Relaxed structures from a DFT study of an O vacancy near the interface of Al2O3 on Si(001)

They can include metastable forms and reference structures, such as a clean host or a free molecule. Learned potentials proposed many of the starting structures, and made any amorphous part.

A periodic cell (Al54H4O92Si104, charge +2), relaxed in r2SCAN:
254
Lattice="10.8885 0 0 0 10.8885 0 0.0498 0.3116 31.9149" pbc="T T T"
O 9.579 1.733 0.029
O 3.979 7.135 0.075
Si 6.052 10.437 0.449
Si 10.562 0.495 0.531
Si 5.062 5.966 0.516
Si 2.511 3.167 0.601
Si 0.208 5.261 0.558
Si 7.735 8.742 0.635
Si 8.33 2.658 0.71
Si 2.989 8.275 0.747
Si 1.389 1.502 1.831
Si 1.352 6.946 1.815
Si 6.78 6.969 1.833
Si 9.492 9.71 1.84
Si 6.823 1.333 1.872
Si 4.074 4.314 1.899
Si 9.578 4.18 1.981
Si 4.324 9.698 1.958
Si 5.462 2.837 3.142
Si 2.813 0.159 3.172
Si 8.178 5.611 3.193
Si 10.892 8.318 3.16
Si 8.192 0.116 3.336
Si 0.039 2.812 3.312
Si 2.69 5.617 3.279
Si 5.532 8.28 3.355
Si 6.824 4.207 4.536
Si 1.407 9.671 4.522
Si 4.106 1.535 4.581
Si 1.383 4.219 4.642
Si 4.089 6.944 4.634
Si 9.533 6.976 4.575
Si 9.558 1.482 4.665
Si 6.868 9.635 4.707
Si 5.469 5.557 5.938
Si 0.06 0.112 5.955
Si 5.461 0.155 5.968
Si 2.756 2.864 5.982
Si 8.178 2.877 5.958
Si 10.892 5.599 5.954
Si 2.731 8.322 5.952
Si 8.223 8.286 6.032
Si 1.391 1.487 7.335
Si 6.831 1.511 7.338
Si 4.12 4.223 7.327
Si 9.54 4.234 7.327
Si 6.823 6.909 7.337
Si 1.382 6.954 7.325
Si 4.093 9.669 7.327
Si 9.596 9.666 7.347
Si 2.739 0.124 8.704
Si 8.217 0.143 8.688
Si 5.468 2.875 8.693
Si 10.898 2.852 8.685
Si 2.758 5.584 8.678
Si 8.19 5.574 8.71
Si 0.043 8.312 8.708
Si 5.461 8.294 8.684
Si 4.106 1.501 10.029
Si 1.381 4.221 10.028
Si 9.549 6.97 10.047
Si 6.849 9.656 10.034
Si 9.553 1.497 10.097
Si 6.839 4.21 10.072
Si 4.113 6.929 10.073
Si 1.381 9.662 10.096
Si 5.504 0.166 11.361
Si 2.72 2.83 11.382
Si 0.023 5.605 11.373
Si 5.519 5.591 11.439
Si 2.739 8.281 11.434
Si 8.199 8.315 11.438
Si 10.904 0.125 11.483
Si 8.162 2.843 11.459
Si 4.141 4.154 12.689
Si 9.532 4.281 12.724
Si 4.157 9.689 12.678
Si 6.817 1.449 12.848
Si 1.389 1.504 12.825
Si 1.347 6.925 12.799
Si 6.888 6.954 12.846
Si 9.511 9.664 12.869
Si 2.796 5.498 13.997
Si 10.83 2.93 14.078
Si 5.51 8.414 14.087
Si 2.83 10.97 14.095
Si 5.411 2.813 14.159
Si 8.26 5.575 14.235
Si 10.856 8.268 14.216
Si 8.148 11.015 14.305
Si 4.076 7.009 15.231
Si 1.439 4.182 15.379
Si 1.41 9.67 15.434
Si 6.807 4.16 15.485
Si 4.091 1.431 15.603
Si 9.482 1.658 15.558
Si 9.578 6.917 15.748
Si 6.744 9.638 15.731
Si 0.448 0.621 16.473
Si 5.606 5.856 16.509
Si 2.166 2.284 16.602
Si 2.653 8.137 16.688
Si 0.525 5.784 16.788
Si 7.905 2.743 17.04
Si 5.601 0.365 17.132
Si 7.942 8.092 17.088
O 1.573 6.997 17.267
O 6.784 6.798 17.423
O 6.941 1.377 17.525
H 4.848 5.372 17.697
O 3.633 8.681 17.847
H 0.152 0.36 17.916
O 0.457 4.998 18.228
O 2.237 2.366 18.277
O 8.144 3.389 18.481
O 8.354 8.754 18.519
O 5.316 0.24 18.82
Al 6.394 6.225 19.168
Al 1.676 0.865 19.308
Al 1.168 3.644 19.281
O 1.575 10.039 19.303
Al 7.038 0.954 19.404
Al 3.798 8.279 19.519
O 8.796 0.634 19.61
O 2.617 4.734 19.556
O 5.497 7.629 19.632
O 5.617 4.764 19.737
O 7.975 5.725 19.744
Al 1.219 6.093 19.688
O 0.425 2.072 19.783
O 10.723 7.253 20.049
Al 8.676 9.691 20.02
Al 7.467 3.89 20.135
O 2.299 7.499 20.058
O 6.536 2.297 20.355
Al 0.919 8.797 20.362
O 2.981 1.015 20.531
Al 4.059 4.527 20.51
Al 4.516 11.023 20.51
Al 9.836 1.674 20.63
O 0.399 4.731 20.591
Al 9.118 6.722 20.625
O 6.985 10.313 20.68
O 4.375 9.329 20.844
O 10.243 9.674 20.831
O 9.03 3.207 21.093
O 8.139 8.193 21.155
Al 6.104 8.491 21.164
O 4.206 3.106 21.55
O 6.181 6.784 21.932
Al 2.934 1.953 22.027
O 6.9 4.114 22.025
O 3.509 5.53 21.994
O 5.187 0.756 22.064
O 10.547 0.994 22.135
Al 5.849 2.528 22.101
Al 10.441 4.614 22.092
O 1.451 9.232 22.136
O 9.082 5.8 22.167
O 1.641 3.189 22.32
Al 10.726 10.066 22.536
Al 6.903 10.936 22.494
Al 4.731 6.465 22.808
O 7.404 1.703 22.873
Al 8.345 3.188 22.862
Al 2.246 4.715 22.944
O 6.317 9.254 22.91
O 0.782 5.673 23.041
Al 7.233 5.661 23.05
Al 8.35 8.452 22.953
O 8.566 10.256 23.196
O 2.101 1.054 23.313
Al 0.528 2.061 23.319
O 10.113 3.323 23.339
O 10.11 8.328 23.27
O 4.099 7.941 23.366
Al 2.566 8.744 23.369
O 5.187 2.709 23.955
O 5.534 5.542 24.041
Al 0.128 7.012 23.996
O 7.77 7.204 24.051
O 7.963 4.389 24.209
Al 5.111 9.247 24.317
O 3.377 9.952 24.448
O 0.111 10.689 24.371
O 2.955 4.182 24.483
O 1.613 7.828 24.602
Al 4.748 4.206 24.747
Al 9.29 10.556 24.794
Al 2.046 11.127 24.92
O 5.96 10.906 24.973
Al 4.863 1.406 25.056
O 0.751 2.286 25.319
O 10.291 6.135 25.355
Al 8.85 5.076 25.503
O 3.209 1.513 25.611
Al 7.407 7.739 25.706
O 5.705 8.27 25.698
O 8.773 1.15 25.757
O 8.414 9.359 25.808
Al 2.302 3.122 25.884
Al 7.039 0.773 26.294
Al 1.994 8.211 26.301
Al 10.138 2.289 26.376
O 7.78 6.117 26.44
O 1.617 9.995 26.424
O 5.815 2.01 26.508
O 9.814 4.007 26.548
O 4.509 4.282 26.528
O 1.835 4.809 26.732
O 3.476 7.334 26.848
Al 0.206 5.561 26.894
Al 3.456 5.601 27.183
O 0.764 7.329 27.228
Al 5.177 8.041 27.456
Al 8.274 9.583 27.611
O 2.769 2.805 27.726
O 7.228 8.194 27.723
Al 0.603 10.654 27.7
O 10.778 1.368 27.772
Al 4.821 2.807 27.758
O 7.132 10.915 27.904
O 10.023 9.643 27.963
O 5.624 6.408 28.24
Al 7.557 6.474 28.174
O 4.772 9.42 28.364
Al 10.689 8.05 28.526
O 9.332 7.006 28.626
O 0.238 5.008 28.669
O 4.407 1.323 28.802
Al 1.784 4.112 28.772
O 3.325 5.09 28.919
Al 2.645 1.524 28.98
O 5.837 3.651 28.974
O 1.831 10.867 28.974
Al 5.505 10.786 29.072
O 8.045 5.107 29.217
O 8.958 2.549 29.271
Al 5.063 5.229 29.46
Al 9.72 5.577 29.626
Al 10.493 1.863 29.652
O 1.297 2.614 29.679
Al 7.545 3.487 29.709
O 0.693 8.488 29.86
Al 1.294 9.946 30.437
O 5.893 10.947 30.749
O 0.071 0.39 30.806
O 5.542 5.633 31.018
H 8.188 8.68 31.149
O 10.233 5.944 31.191
H 3.284 2.886 31.325
O 7.49 3.53 31.415
O 2.461 9.707 31.628
O 1.448 4.548 31.895

A periodic cell (Al54H4O92Si104), relaxed in r2SCAN:
254
Lattice="10.8885 0 0 0 10.8885 0 0.0498 0.3116 31.9149" pbc="T T T"
O 3.93 7.142 0.103
O 9.434 1.576 0.174
Si 0.155 5.258 0.445
Si 5.032 5.987 0.519
Si 5.968 10.428 0.494
Si 10.547 0.469 0.59
Si 8.179 2.59 0.581
Si 2.502 3.179 0.657
Si 7.681 8.757 0.659
Si 2.929 8.272 0.764
Si 9.466 4.173 1.833
Si 1.281 6.928 1.788
Si 6.722 1.354 1.883
Si 1.343 1.532 1.873
Si 4.036 4.356 1.938
Si 6.725 6.993 1.86
Si 9.462 9.683 1.861
Si 4.25 9.692 1.994
Si 2.758 0.172 3.198
Si 5.398 2.854 3.171
Si 8.141 5.599 3.153
Si 10.85 8.295 3.169
Si 8.148 0.143 3.313
Si 10.83 2.864 3.263
Si 2.635 5.652 3.285
Si 5.479 8.294 3.382
Si 6.79 4.22 4.532
Si 1.357 9.671 4.528
Si 4.053 1.545 4.601
Si 9.511 1.509 4.646
Si 1.314 4.237 4.618
Si 9.486 6.957 4.566
Si 4.037 6.96 4.654
Si 6.833 9.662 4.701
Si 0.013 0.132 5.94
Si 5.432 5.569 5.937
Si 5.427 0.173 5.974
Si 2.691 2.883 5.972
Si 8.14 2.892 5.959
Si 10.851 5.609 5.959
Si 2.69 8.342 5.968
Si 8.185 8.293 6.014
Si 1.349 1.497 7.331
Si 6.798 1.526 7.341
Si 4.078 4.231 7.317
Si 9.506 4.243 7.331
Si 6.79 6.926 7.332
Si 1.345 6.966 7.328
Si 4.063 9.686 7.332
Si 9.559 9.675 7.333
Si 2.709 0.144 8.702
Si 8.188 0.152 8.682
Si 5.433 2.891 8.691
Si 10.869 2.864 8.686
Si 2.73 5.598 8.675
Si 8.161 5.592 8.706
Si 5.436 8.312 8.684
Si 10.9 8.33 8.704
Si 4.083 1.512 10.031
Si 1.362 4.232 10.027
Si 9.527 6.982 10.047
Si 6.828 9.669 10.036
Si 9.527 1.506 10.089
Si 6.809 4.229 10.067
Si 4.094 6.941 10.066
Si 1.357 9.675 10.091
Si 5.488 0.181 11.366
Si 2.711 2.851 11.384
Si 8.142 2.859 11.445
Si 5.501 5.614 11.441
Si 10.897 5.617 11.371
Si 2.726 8.295 11.424
Si 8.178 8.323 11.438
Si 10.883 0.141 11.476
Si 4.133 4.175 12.695
Si 9.512 4.289 12.716
Si 4.154 9.686 12.677
Si 1.378 1.518 12.811
Si 6.803 1.48 12.844
Si 1.351 6.933 12.789
Si 6.875 6.965 12.858
Si 9.493 9.678 12.858
Si 2.799 5.521 14.013
Si 10.824 2.943 14.066
Si 5.504 8.424 14.109
Si 2.83 10.988 14.069
Si 5.426 2.863 14.173
Si 8.249 5.572 14.238
Si 10.855 8.278 14.182
Si 8.129 0.146 14.287
Si 4.129 6.971 15.269
Si 1.429 4.19 15.377
Si 1.418 9.674 15.391
Si 9.488 1.655 15.533
Si 6.804 4.194 15.549
Si 4.089 1.464 15.566
Si 9.581 6.937 15.703
Si 6.75 9.673 15.733
Si 0.45 0.61 16.443
Si 2.159 2.282 16.585
Si 2.663 8.138 16.636
Si 5.665 5.904 16.659
Si 0.513 5.807 16.771
Si 7.948 2.731 17.047
Si 7.957 8.091 17.049
Si 5.585 0.426 17.108
O 1.567 7.017 17.212
O 6.832 6.893 17.333
O 6.962 1.38 17.527
H 4.856 5.373 17.773
O 3.602 8.72 17.808
H 0.146 0.327 17.875
O 0.441 5.034 18.22
O 2.24 2.356 18.255
O 8.509 8.748 18.421
O 8.289 3.346 18.482
O 5.2 0.373 18.759
Al 1.11 3.644 19.247
Al 1.646 0.873 19.303
O 1.545 10.047 19.308
Al 7.046 0.892 19.407
Al 3.766 8.289 19.467
O 8.813 0.614 19.604
O 2.56 4.692 19.565
O 5.467 7.639 19.611
O 0.374 2.078 19.683
Al 1.212 6.072 19.726
O 5.49 4.706 19.828
O 7.977 5.633 19.852
Al 8.685 9.645 19.944
Al 6.317 6.182 20.002
O 2.294 7.492 20.037
Al 7.641 3.795 20.143
O 10.739 7.228 20.081
O 6.612 2.295 20.329
Al 4.459 0.215 20.441
Al 0.901 8.798 20.374
O 6.944 10.184 20.353
O 2.91 1.058 20.56
Al 9.86 1.62 20.612
Al 3.959 4.438 20.554
O 0.356 4.708 20.592
Al 9.175 6.65 20.689
O 4.318 9.407 20.734
O 10.21 9.63 20.832
Al 6.065 8.717 20.986
O 8.144 8.125 21.101
O 9.12 3.16 21.162
O 4.184 3.059 21.639
O 6.182 6.631 21.775
O 5.249 0.746 21.951
O 10.67 0.934 22.014
O 6.973 4.073 22.04
O 3.458 5.501 21.989
Al 2.87 1.94 22.09
Al 5.897 2.511 22.075
Al 10.493 4.455 22.144
O 1.432 9.239 22.144
O 9.145 5.719 22.227
O 1.556 3.136 22.367
Al 10.677 10.051 22.544
Al 4.727 6.438 22.735
O 6.293 9.152 22.742
O 7.433 1.678 22.883
Al 8.369 3.138 22.946
Al 8.294 8.484 22.892
Al 6.725 10.948 22.885
Al 2.229 4.657 22.974
O 0.77 5.61 23.086
Al 7.296 5.611 23.085
O 10.076 8.338 23.239
O 8.439 10.262 23.242
O 4.078 7.928 23.257
O 2.172 1.003 23.423
Al 2.529 8.729 23.381
Al 0.471 1.811 23.451
O 10.119 3.158 23.456
O 5.378 2.711 23.986
O 5.563 5.559 23.977
Al 0.091 7.003 23.982
O 7.741 7.209 23.974
O 8.024 4.377 24.257
Al 5.096 9.178 24.252
O 10.778 10.939 24.275
O 3.061 4.094 24.401
O 5.862 10.832 24.508
O 1.573 7.831 24.588
O 3.358 9.804 24.569
Al 4.828 4.192 24.698
Al 9.122 10.718 24.845
Al 2.354 0.332 25.071
Al 5.225 1.419 25.152
O 10.32 6.194 25.4
O 0.961 2.226 25.476
Al 8.942 5.062 25.55
O 3.516 1.558 25.671
Al 7.474 7.742 25.662
O 5.775 8.285 25.651
O 8.444 9.355 25.768
Al 2.476 3.205 25.912
O 8.913 1.243 26.024
Al 2.064 8.297 26.25
O 7.77 6.092 26.358
O 1.603 10.116 26.392
Al 10.33 2.345 26.469
O 4.534 4.256 26.466
O 6.032 1.974 26.617
O 9.96 4.052 26.595
O 1.966 4.925 26.571
O 3.553 7.397 26.772
Al 0.331 5.658 26.953
Al 3.542 5.661 27.147
O 0.907 7.434 27.265
Al 7.611 1.65 27.424
Al 5.24 8.045 27.406
Al 8.28 9.625 27.537
O 2.836 2.837 27.738
Al 4.87 2.805 27.733
O 7.353 8.164 27.709
Al 0.567 10.668 27.727
O 10.03 9.607 27.936
O 10.817 1.436 27.968
Al 7.671 6.431 28.103
O 7.249 10.911 28.149
O 5.661 6.425 28.161
O 4.86 9.406 28.346
O 9.549 6.683 28.37
Al 10.69 7.98 28.544
O 4.486 1.277 28.75
O 0.528 4.996 28.653
Al 2.76 1.463 28.936
Al 1.998 4.114 28.885
O 3.417 5.187 28.897
O 5.749 3.691 28.961
O 1.854 10.84 28.968
Al 5.586 10.756 29.091
O 7.975 5.106 29.208
Al 7.653 3.366 29.443
Al 5.166 5.276 29.434
Al 9.809 5.152 29.546
O 9.667 3.326 29.74
Al 10.8 2.03 29.759
O 1.622 2.594 29.807
O 0.522 8.558 29.943
Al 1.27 9.972 30.446
O 5.766 10.893 30.812
O 0.156 0.499 30.863
O 5.549 5.688 31.032
O 10.274 5.943 31.034
O 7.391 3.195 31.17
H 8.12 8.684 31.178
H 3.376 2.885 31.481
O 2.436 9.702 31.633
O 1.445 4.535 31.894

A periodic cell (Al54H4O92Si104, charge +1, net moment 1 μB), relaxed in r2SCAN:
254
Lattice="10.8885 0 0 0 10.8885 0 0.0498 0.3116 31.9149" pbc="T T T"
O 1.361 4.226 0.019
O 3.917 7.163 0.105
O 9.411 1.588 0.209
Si 0.132 5.267 0.457
Si 5.029 6.014 0.506
Si 5.963 10.431 0.501
Si 10.541 0.491 0.583
Si 8.16 2.608 0.585
Si 2.484 3.184 0.653
Si 7.68 8.765 0.665
Si 2.914 8.29 0.766
Si 9.444 4.187 1.847
Si 1.266 6.941 1.79
Si 6.705 1.367 1.887
Si 1.331 1.545 1.88
Si 4.029 4.369 1.918
Si 6.713 7.01 1.865
Si 9.459 9.7 1.857
Si 4.24 9.703 2.002
Si 2.743 0.182 3.201
Si 5.384 2.872 3.166
Si 8.121 5.614 3.162
Si 10.839 8.311 3.171
Si 8.139 0.158 3.309
Si 10.816 2.878 3.266
Si 2.627 5.664 3.276
Si 5.465 8.308 3.389
Si 6.778 4.227 4.533
Si 1.349 9.677 4.528
Si 9.504 1.516 4.645
Si 4.045 1.555 4.596
Si 1.311 4.245 4.612
Si 9.479 6.967 4.564
Si 4.029 6.964 4.651
Si 6.832 9.67 4.698
Si 10.892 0.14 5.943
Si 5.422 5.577 5.942
Si 5.418 0.185 5.972
Si 2.683 2.893 5.973
Si 8.13 2.902 5.959
Si 10.845 5.62 5.958
Si 8.177 8.304 6.018
Si 2.681 8.35 5.969
Si 1.348 1.498 7.325
Si 6.798 1.527 7.335
Si 4.075 4.231 7.314
Si 9.506 4.243 7.324
Si 6.789 6.927 7.328
Si 1.344 6.967 7.324
Si 4.064 9.687 7.325
Si 9.559 9.676 7.332
Si 2.706 0.148 8.704
Si 8.184 0.156 8.685
Si 5.43 2.894 8.692
Si 10.866 2.867 8.688
Si 2.726 5.601 8.679
Si 8.158 5.596 8.707
Si 5.434 8.316 8.685
Si 10.897 8.333 8.707
Si 4.088 1.508 10.026
Si 1.364 4.228 10.023
Si 9.53 6.978 10.042
Si 6.831 9.666 10.032
Si 9.531 1.502 10.084
Si 6.814 4.223 10.061
Si 4.098 6.938 10.061
Si 1.363 9.671 10.087
Si 5.489 0.179 11.369
Si 2.713 2.85 11.386
Si 8.144 2.857 11.448
Si 5.502 5.611 11.445
Si 10.898 5.614 11.373
Si 2.731 8.294 11.428
Si 8.181 8.321 11.441
Si 10.885 0.138 11.477
Si 4.139 4.168 12.695
Si 9.517 4.283 12.713
Si 4.161 9.681 12.675
Si 1.383 1.512 12.806
Si 6.807 1.477 12.84
Si 1.355 6.927 12.784
Si 6.881 6.958 12.853
Si 9.498 9.675 12.855
Si 2.801 5.515 14.02
Si 10.827 2.937 14.068
Si 5.51 8.421 14.113
Si 2.835 10.985 14.072
Si 5.429 2.859 14.18
Si 8.253 5.566 14.241
Si 10.859 8.272 14.181
Si 8.132 0.142 14.288
Si 4.139 6.964 15.264
Si 1.434 4.177 15.376
Si 1.42 9.669 15.384
Si 9.49 1.648 15.528
Si 6.811 4.189 15.548
Si 4.092 1.459 15.567
Si 9.588 6.931 15.695
Si 6.756 9.673 15.73
Si 0.445 0.596 16.447
Si 2.158 2.269 16.593
Si 2.67 8.135 16.635
Si 5.671 5.9 16.662
Si 0.519 5.8 16.773
Si 7.968 8.089 17.048
Si 5.587 0.424 17.116
Si 7.953 2.724 17.053
O 1.572 7.014 17.186
O 6.84 6.894 17.313
O 6.966 1.377 17.523
H 4.866 5.369 17.778
O 3.611 8.714 17.802
H 0.127 0.303 17.871
O 0.449 5.029 18.217
O 2.243 2.346 18.255
O 8.526 8.746 18.41
O 8.3 3.344 18.48
O 5.198 0.371 18.756
Al 1.651 0.864 19.315
Al 1.107 3.637 19.255
O 1.544 10.04 19.296
Al 7.052 0.886 19.415
Al 3.775 8.277 19.464
O 8.818 0.611 19.6
O 2.557 4.682 19.571
O 5.477 7.629 19.599
O 0.376 2.068 19.681
Al 1.215 6.063 19.744
O 5.483 4.701 19.824
O 7.977 5.626 19.849
Al 8.691 9.639 19.941
Al 6.316 6.17 20.012
O 2.298 7.485 20.025
Al 7.652 3.789 20.149
O 10.743 7.222 20.083
O 6.617 2.293 20.324
O 6.947 10.171 20.333
Al 4.463 0.207 20.445
Al 0.904 8.794 20.372
O 2.914 1.049 20.564
Al 9.863 1.612 20.618
Al 3.958 4.43 20.56
O 0.347 4.698 20.588
Al 9.177 6.641 20.689
O 4.324 9.398 20.726
O 10.213 9.629 20.829
Al 6.072 8.708 20.98
O 8.148 8.12 21.093
O 9.125 3.152 21.165
O 4.187 3.05 21.64
O 6.181 6.63 21.774
O 5.26 0.738 21.945
O 10.672 0.929 22.019
O 6.977 4.069 22.037
O 3.461 5.495 21.992
Al 2.871 1.935 22.094
Al 5.901 2.505 22.075
Al 10.496 4.448 22.147
O 1.434 9.232 22.137
O 9.147 5.711 22.227
O 1.562 3.136 22.372
Al 10.682 10.046 22.547
Al 4.729 6.436 22.738
O 6.299 9.149 22.733
O 7.437 1.673 22.878
Al 8.292 8.481 22.885
Al 6.731 10.943 22.892
Al 8.372 3.132 22.951
Al 2.233 4.657 22.982
O 0.774 5.61 23.075
Al 7.298 5.604 23.084
O 4.078 7.928 23.247
O 10.075 8.333 23.233
O 8.438 10.253 23.258
O 2.168 0.992 23.415
Al 2.528 8.725 23.379
Al 0.475 1.806 23.457
O 10.122 3.154 23.46
O 5.384 2.71 23.982
O 5.57 5.559 23.977
Al 0.094 7.001 23.973
O 7.743 7.203 23.964
Al 5.091 9.178 24.242
O 8.026 4.374 24.26
O 10.78 10.926 24.28
O 3.061 4.118 24.42
O 5.864 10.826 24.504
O 1.568 7.83 24.584
O 3.356 9.801 24.562
Al 4.838 4.19 24.7
Al 9.128 10.693 24.862
Al 2.353 0.327 25.067
Al 5.234 1.414 25.148
O 10.346 6.174 25.393
O 0.975 2.225 25.468
Al 8.957 5.054 25.547
O 3.525 1.549 25.644
Al 7.463 7.736 25.643
O 5.771 8.286 25.639
O 8.443 9.327 25.792
Al 2.51 3.191 25.914
O 8.914 1.227 26.023
Al 2.052 8.297 26.25
Al 10.333 2.336 26.448
O 7.798 6.106 26.358
O 1.6 10.117 26.396
O 4.569 4.233 26.465
O 6.039 1.945 26.623
O 9.97 4.04 26.586
O 2.021 4.893 26.681
O 3.539 7.416 26.757
Al 0.371 5.659 26.934
Al 3.693 5.694 27.207
O 0.886 7.437 27.261
Al 7.618 1.627 27.431
Al 5.226 8.066 27.393
Al 8.268 9.594 27.563
O 2.878 2.801 27.712
Al 4.886 2.789 27.739
O 7.286 8.151 27.738
Al 0.565 10.675 27.73
O 10.812 1.444 27.955
O 10.025 9.614 27.952
O 5.53 6.377 28.076
Al 7.707 6.442 28.097
O 7.249 10.893 28.165
O 9.506 6.747 28.441
O 4.841 9.408 28.356
O 0.489 5.032 28.647
Al 10.699 7.993 28.561
Al 1.988 4.143 28.741
O 4.497 1.276 28.778
Al 2.77 1.483 28.946
O 3.425 5.16 28.93
O 5.759 3.68 28.971
O 1.852 10.865 28.974
Al 5.583 10.75 29.099
O 7.956 5.105 29.19
Al 7.655 3.36 29.44
Al 5.164 5.257 29.447
Al 9.793 5.173 29.555
Al 10.811 2.065 29.725
O 1.617 2.648 29.75
O 9.654 3.341 29.752
O 0.545 8.575 29.952
Al 1.27 10.003 30.449
O 5.764 10.88 30.824
O 0.156 0.541 30.861
O 5.577 5.746 31.017
O 10.247 5.953 31.054
O 7.38 3.218 31.174
H 8.114 8.685 31.186
H 3.341 2.877 31.475
O 2.416 9.738 31.661
